Relaxed structures: AgIn with Ga on 2 of 10 In sites

The cell and atoms relaxed within their starting symmetry. The learned potential PET-MAD chose the sites of any additives.

The crystal (Ag10Ga2In8), relaxed in r2SCAN:
{"group": "P-1", "cell": {"a": 6.695, "b": 6.993, "c": 8.872, "alpha": 89.37, "beta": 75.55, "gamma": 87.89}, "sites": [["Ag", "2i", 0.0986, 0.5443, 0.7431], ["Ag", "2i", 0.0998, 0.0666, 0.2507], ["Ag", "2i", 0.2895, 0.6474, 0.2558], ["Ag", "2i", 0.2984, 0.1576, 0.7413], ["Ag", "2i", 0.499, 0.756, 0.744], ["Ga", "2i", 0.0997, 0.3164, 0.4928], ["In", "1d", 0.5, 0, 0], ["In", "1h", 0.5, 0.5, 0.5], ["In", "2i", 0.0996, 0.7995, 0.0015], ["In", "2i", 0.285, 0.9109, 0.496], ["In", "2i", 0.3026, 0.4007, 0.9967]]}
